Relaxed crystal structures

NaFe3Zr2O9 (P-3c1), relaxed in r2SCAN:
{"group": "P-3c1", "cell": {"a": 5.835, "c": 11.697}, "sites": [["Na", "2b", 0, 0, 0], ["Zr", "4d", "1/3", "2/3", 0.0257], ["Fe", "6f", 0.3305, 0, 0.25], ["O", "2a", 0, 0, 0.25], ["O", "4d", "1/3", "2/3", 0.2232], ["O", "12g", 0.3802, 0.0316, 0.0858]]}

La8Zr5Tc3O28 (R-3m), relaxed in r2SCAN:
{"group": "R-3m", "cell": {"a": 7.575, "c": 37.149}, "sites": [["La", "3a", 0, 0, 0], ["La", "3b", 0, 0, 0.5], ["La", "18h", 0.1675, 0.335, 0.0824], ["Tc", "9e", 0.5, 0, 0], ["Zr", "9d", 0.5, 0, 0.5], ["Zr", "6c", 0, 0, 0.2522], ["O", "6c", 0, 0, 0.0622], ["O", "6c", 0, 0, 0.4374], ["O", "18h", 0.1989, 0.3978, 0.011], ["O", "18h", 0.5252, 0.0504, 0.0538], ["O", "18h", 0.1952, 0.3904, 0.5142], ["O", "18h", 0.5305, 0.061, 0.556]]}

La7Zr5Os3O28 (R-3m), relaxed in r2SCAN:
{"group": "R-3m", "cell": {"a": 7.584, "c": 36.581}, "sites": [["La", "3b", 0, 0, 0.5], ["La", "18h", 0.1642, 0.3284, 0.0801], ["Os", "9e", 0.5, 0, 0], ["Zr", "9d", 0.5, 0, 0.5], ["Zr", "6c", 0, 0, 0.251], ["O", "6c", 0, 0, 0.0644], ["O", "6c", 0, 0, 0.4361], ["O", "18h", 0.212, 0.424, 0.0085], ["O", "18h", 0.525, 0.05, 0.0526], ["O", "18h", 0.1962, 0.3924, 0.5142], ["O", "18h", 0.5316, 0.0632, 0.5568]]}

MgFe3AlZrO9 (P3c1), relaxed in r2SCAN:
{"group": "P3c1", "cell": {"a": 5.591, "c": 11.782}, "sites": [["Mg", "2a", 0, 0, 0], ["Zr", "2b", "1/3", "2/3", 0.0321], ["Al", "2c", "2/3", "1/3", 1.0068], ["Fe", "6d", 0.3366, 0.006, 0.2611], ["O", "2a", 0, 0, 0.2707], ["O", "2b", "1/3", "2/3", 0.2299], ["O", "2c", "2/3", "1/3", 0.2601], ["O", "6d", 0.3519, 0.0369, 0.0887], ["O", "6d", 0.3671, 0.0042, 0.4273]]}

Na3Li2Fe3Zr4O15 (P-62m), relaxed in r2SCAN:
{"group": "P-62m", "cell": {"a": 5.671, "c": 11.564}, "sites": [["Na", "3f", 0.3086, 0, 0], ["Li", "2e", 0, 0, 0.2983], ["Fe", "3g", 0.3365, 0, 0.5], ["Zr", "4h", "1/3", "2/3", 0.2323], ["O", "1b", 0, 0, 0.5], ["O", "2d", "1/3", "2/3", 0.5], ["O", "6i", 0.3464, 0, 0.3273], ["O", "6i", 0.616, 0, 0.1357]]}

Na3Li2Fe3Zr2Ti2O15 (P321), relaxed in r2SCAN:
{"group": "P321", "cell": {"a": 5.548, "c": 11.285}, "sites": [["Na", "3e", 0.3114, 0, 0], ["Fe", "3f", 0.3334, 0, 0.5], ["Li", "2c", 0, 0, 0.269], ["Zr", "2d", "1/3", "2/3", 0.2521], ["Ti", "2d", "2/3", "1/3", 0.2205], ["O", "1b", 0, 0, 0.5], ["O", "2d", "1/3", "2/3", 0.4718], ["O", "6g", 0.3625, 0.0326, 0.3252], ["O", "6g", 0.6234, 0.008, 0.1397]]}

Na3Li2Fe3Zr2Ti2O15 (P3), relaxed in r2SCAN:
{"group": "P3", "cell": {"a": 5.543, "c": 11.449}, "sites": [["Na", "3d", 0.3105, 0.0012, 0], ["Fe", "3d", 0.3379, 0.0058, 0.4991], ["Li", "1a", 0, 0, 0.2742], ["Li", "1a", 0, 0, 0.7154], ["Zr", "1b", "1/3", "2/3", 0.2429], ["Zr", "1b", "1/3", "2/3", 0.7589], ["Ti", "1c", "2/3", "1/3", 0.2208], ["Ti", "1c", "2/3", "1/3", 0.7782], ["O", "1a", 0, 0, 0.502], ["O", "1b", "1/3", "2/3", 0.4958], ["O", "1c", "2/3", "1/3", 0.4989], ["O", "3d", 0.3576, 0.0171, 0.3231], ["O", "3d", 0.3608, 0.0148, 0.6751], ["O", "3d", 0.6258, 0.0137, 0.1372], ["O", "3d", 0.6251, 0.0148, 0.8627]]}

Li5Fe3Zr2Ti2O15 (C2/c), relaxed in r2SCAN:
{"group": "C2/c", "cell": {"a": 9.642, "b": 5.472, "c": 21.703, "beta": 99.31}, "sites": [["Li", "4c", 0.25, 0.25, 0], ["Li", "8f", 0.9417, 0.2554, -0.0049], ["Li", "8f", 0.9546, 0.898, 0.1286], ["Fe", "4e", 0, 0.2381, 0.25], ["Fe", "8f", 0.833, 0.74, 0.2502], ["Zr", "8f", 0.6207, 0.9028, 0.1211], ["Ti", "8f", 0.7822, 0.4019, 0.1007], ["O", "4e", 0, 0.8991, 0.25], ["O", "8f", 0.6601, 0.9005, 0.2341], ["O", "8f", 0.9495, 0.2454, 0.1574], ["O", "8f", 0.8027, 0.705, 0.158], ["O", "8f", 0.148, 0.7605, 0.1582], ["O", "8f", 0.9316, 0.5258, 0.0604], ["O", "8f", 0.6278, 0.5948, 0.0571], ["O", "8f", 0.2376, 0.6014, 0.0611]]}

Li2Fe3Al3Zr2Ti2O18 (P321), relaxed in r2SCAN:
{"group": "P321", "cell": {"a": 5.577, "c": 11.511}, "sites": [["Al", "3e", 0.668, 0, 0], ["Fe", "3f", 0.331, 0, 0.5], ["Li", "2c", 0, 0, 0.2421], ["Zr", "2d", "1/3", "2/3", 0.2703], ["Ti", "2d", "2/3", "1/3", 0.2219], ["O", "1a", 0, 0, 0], ["O", "2d", "1/3", "2/3", 0.9862], ["O", "1b", 0, 0, 0.5], ["O", "2d", "1/3", "2/3", 0.4687], ["O", "6g", 0.3763, 0.0433, 0.3305], ["O", "6g", 0.6382, -0.0096, 0.1599]]}

Na9Li4Fe3Zr4Ti4O27 (P321), relaxed in r2SCAN:
{"group": "P321", "cell": {"a": 5.454, "c": 22.138}, "sites": [["Na", "3e", 0.6819, 0, 0], ["Na", "6g", 0.3098, -0.0119, 0.2433], ["Fe", "3f", 0.3332, 0, 0.5], ["Li", "2c", 0, 0, 0.3753], ["Li", "2c", 0, 0, 0.1217], ["Zr", "2d", "1/3", "2/3", 0.3731], ["Ti", "2d", "2/3", "1/3", 0.3563], ["Zr", "2d", "2/3", "1/3", 0.1224], ["Ti", "2d", "1/3", "2/3", 0.1208], ["O", "1b", 0, 0, 0.5], ["O", "2d", "1/3", "2/3", 0.485], ["O", "6g", 0.3614, 0.0345, 0.4102], ["O", "6g", 0.6295, 0.0068, 0.3148], ["O", "6g", 0.6309, -0.0149, 0.1709], ["O", "6g", 0.3545, -0.0156, 0.0722]]}

Na9Li4Fe3Zr3Ti5O27 (P3), relaxed in r2SCAN:
{"group": "P3", "cell": {"a": 5.425, "c": 22.089}, "sites": [["Na", "3d", 0.6753, -0.012, 0.999], ["Na", "3d", 0.3108, -0.0102, 0.2433], ["Na", "3d", 0.3216, 0.0118, 0.7591], ["Fe", "3d", 0.3333, 0, 0.5012], ["Li", "1a", 0, 0, 0.3748], ["Li", "1a", 0, 0, 0.6276], ["Li", "1a", 0, 0, 0.1208], ["Li", "1a", 0, 0, 0.8794], ["Zr", "1b", "1/3", "2/3", 0.3735], ["Zr", "1c", "2/3", "1/3", 0.6287], ["Zr", "1c", "2/3", "1/3", 0.1212], ["Ti", "1c", "2/3", "1/3", 0.357], ["Ti", "1b", "1/3", "2/3", 0.6455], ["Ti", "1b", "1/3", "2/3", 0.1214], ["Ti", "1b", "1/3", "2/3", 0.8719], ["Ti", "1c", "2/3", "1/3", 0.886], ["O", "1a", 0, 0, 0.5012], ["O", "1b", "1/3", "2/3", 0.4859], ["O", "1c", "2/3", "1/3", 0.5165], ["O", "3d", 0.361, 0.0351, 0.411], ["O", "3d", 0.3257, -0.0353, 0.5914], ["O", "3d", 0.6311, 0.0065, 0.3151], ["O", "3d", 0.6249, -0.0061, 0.6873], ["O", "3d", 0.6312, -0.0153, 0.1709], ["O", "3d", 0.6279, -0.0106, 0.831], ["O", "3d", 0.3531, -0.0154, 0.0716], ["O", "3d", 0.372, 0.0109, 0.927]]}

Na3Li2Fe3Zr2Ti2O15 (P321), relaxed in HSE06:
{"group": "P321", "cell": {"a": 5.554, "c": 11.321}, "sites": [["Na", "3e", 0.3116, 0, 0], ["Fe", "3f", 0.3343, 0, 0.5], ["Li", "2c", 0, 0, 0.276], ["Zr", "2d", "1/3", "2/3", 0.2515], ["Ti", "2d", "2/3", "1/3", 0.221], ["O", "1b", 0, 0, 0.5], ["O", "2d", "1/3", "2/3", 0.4723], ["O", "6g", 0.3632, 0.0312, 0.3255], ["O", "6g", 0.6193, 0.0091, 0.1408]]}

Na9Li4Fe3Zr3Ti5O27 (P1), relaxed in r2SCAN:
{"group": "P1", "cell": {"a": 5.435, "b": 5.433, "c": 21.984, "alpha": 89.91, "beta": 90.01, "gamma": 120.09}, "sites": [["Fe", "1a", 0.337, -0.0053, 0.5014], ["Fe", "1a", 0.0032, 0.3281, 0.501], ["Fe", "1a", 0.6708, 0.6622, 0.5011], ["Li", "1a", 0.0055, 0.0048, 0.3735], ["Li", "1a", 0.0027, 0.0009, 0.6289], ["Li", "1a", 0.6636, -0.0014, 0.123], ["Li", "1a", 0.6644, 0, 0.8774], ["Zr", "1a", 0.337, 0.67, 0.373], ["Zr", "1a", 0.6691, 0.3345, 0.6295], ["Zr", "1a", -0.0039, 0.6633, 0.1214], ["Ti", "1a", 0.6706, 0.3381, 0.3566], ["Ti", "1a", 0.3349, 0.6648, 0.6457], ["Ti", "1a", 0.3315, 0.3327, 0.1219], ["Ti", "1a", 0.3333, 0.3367, 0.8717], ["Ti", "1a", -0.0022, 0.6659, 0.8856], ["Na", "1a", 0.3299, 0.0005, 0.2433], ["Na", "1a", 0.001, 0.3132, 0.2441], ["Na", "1a", 0.6701, 0.6885, 0.2427], ["Na", "1a", 0.3292, -0.0015, 0.759], ["Na", "1a", -0.0191, 0.3126, 0.7595], ["Na", "1a", 0.6889, 0.6889, 0.7587], ["Na", "1a", 0.9862, 0.0105, 0.999], ["Na", "1a", 0.65, 0.3098, 0.999], ["Na", "1a", 0.3501, 0.6742, 0.9991], ["O", "1a", 0.0044, 0.0018, 0.5012], ["O", "1a", 0.3375, 0.6677, 0.4859], ["O", "1a", 0.6705, 0.3348, 0.5165], ["O", "1a", 0.3654, 0.0373, 0.4108], ["O", "1a", 0.9682, 0.3291, 0.4107], ["O", "1a", 0.6785, 0.6424, 0.4105], ["O", "1a", 0.3292, 0.9659, 0.5918], ["O", "1a", 0.0378, 0.3622, 0.5918], ["O", "1a", 0.6416, 0.6748, 0.5917], ["O", "1a", 0.6351, 0.009, 0.3143], ["O", "1a", 0.9971, 0.6268, 0.3141], ["O", "1a", 0.3777, 0.3704, 0.3149], ["O", "1a", 0.6283, 0.9937, 0.6882], ["O", "1a", 0.009, 0.6316, 0.6879], ["O", "1a", 0.3716, 0.3757, 0.6879], ["O", "1a", 0.0292, 0.0112, 0.1719], ["O", "1a", 0.6459, 0.3516, 0.1715], ["O", "1a", 0.3096, 0.6295, 0.1715], ["O", "1a", 0.3075, 0.0136, 0.072], ["O", "1a", 0.6464, 0.6281, 0.0718], ["O", "1a", 0.0306, 0.3513, 0.072], ["O", "1a", 0.0347, 0.011, 0.8303], ["O", "1a", 0.6524, 0.3609, 0.8303], ["O", "1a", 0.302, 0.6277, 0.8305], ["O", "1a", 0.2893, 0.9874, 0.9268], ["O", "1a", 0.6718, 0.6356, 0.9266], ["O", "1a", 0.0238, 0.3719, 0.9269]]}

Na9Li4Fe3Zr3Ti5O27 (P1), relaxed in r2SCAN:
{"group": "P1", "cell": {"a": 5.271, "b": 5.365, "c": 23.322, "alpha": 88.07, "beta": 90.77, "gamma": 120.19}, "sites": [["Na", "1a", 0, 0, 0], ["Na", "1a", 0.3373, 0.685, -0.0002], ["Na", "1a", 0.6629, 0.3151, -0.0005], ["Na", "1a", 0.3283, -0.0273, 0.2263], ["Na", "1a", 0.6777, 0.6568, 0.2266], ["Na", "1a", -0.0086, 0.2759, 0.2263], ["Na", "1a", 0.6613, 0.0495, 0.7737], ["Na", "1a", -0.007, 0.6947, 0.7723], ["Na", "1a", 0.3559, 0.3579, 0.7732], ["Li", "1a", 0.6664, -0.0163, 0.1131], ["Ti", "1a", 0.0001, 0.649, 0.1164], ["Ti", "1a", 0.3338, 0.3187, 0.1098], ["Zr", "1a", 0.3318, 0.6198, 0.3421], ["Zr", "1a", 0.6614, 0.2823, 0.3434], ["Fe", "1a", 0.743, -0.0766, 0.4435], ["Li", "1a", 0.0088, 0.5853, 0.4593], ["Li", "1a", 0.3414, 0.3145, 0.4581], ["Fe", "1a", 0.3648, -0.0353, 0.5419], ["Fe", "1a", 0.6784, 0.6229, 0.5582], ["Zr", "1a", 0.0205, 0.0675, 0.6542], ["Ti", "1a", 0.3523, 0.7144, 0.6651], ["Li", "1a", 0.336, 0.0169, 0.8866], ["Ti", "1a", 0.6713, 0.6855, 0.8898], ["Ti", "1a", 0.0062, 0.3508, 0.8832], ["O", "1a", 0.3077, -0.0044, 0.0678], ["O", "1a", 0.6624, 0.6198, 0.0669], ["O", "1a", 0.0322, 0.3532, 0.0677], ["O", "1a", 0.024, -0.028, 0.1582], ["O", "1a", 0.299, 0.6143, 0.1587], ["O", "1a", 0.6688, 0.3478, 0.1593], ["O", "1a", 0.6311, -0.0396, 0.2926], ["O", "1a", 0, 0.5846, 0.2932], ["O", "1a", 0.3686, 0.3264, 0.2942], ["O", "1a", 0.4091, -0.0585, 0.3992], ["O", "1a", 0.6479, 0.5875, 0.3983], ["O", "1a", 0.0035, 0.3071, 0.4026], ["O", "1a", 0.0264, -0.0685, 0.4956], ["O", "1a", 0.433, 0.7077, 0.5008], ["O", "1a", 0.641, 0.3262, 0.5132], ["O", "1a", 0.649, -0.0383, 0.6044], ["O", "1a", 0.0617, 0.7664, 0.6028], ["O", "1a", 0.3471, 0.4103, 0.611], ["O", "1a", 0.3014, -0.0115, 0.7052], ["O", "1a", 0.6667, 0.7582, 0.7084], ["O", "1a", 0.056, 0.3885, 0.7057], ["O", "1a", -0.025, 0.0284, 0.8411], ["O", "1a", 0.331, 0.6523, 0.8404], ["O", "1a", 0.6996, 0.3839, 0.8412], ["O", "1a", 0.6927, 0.0034, 0.932], ["O", "1a", -0.0316, 0.6486, 0.9319], ["O", "1a", 0.3364, 0.3794, 0.9326]]}
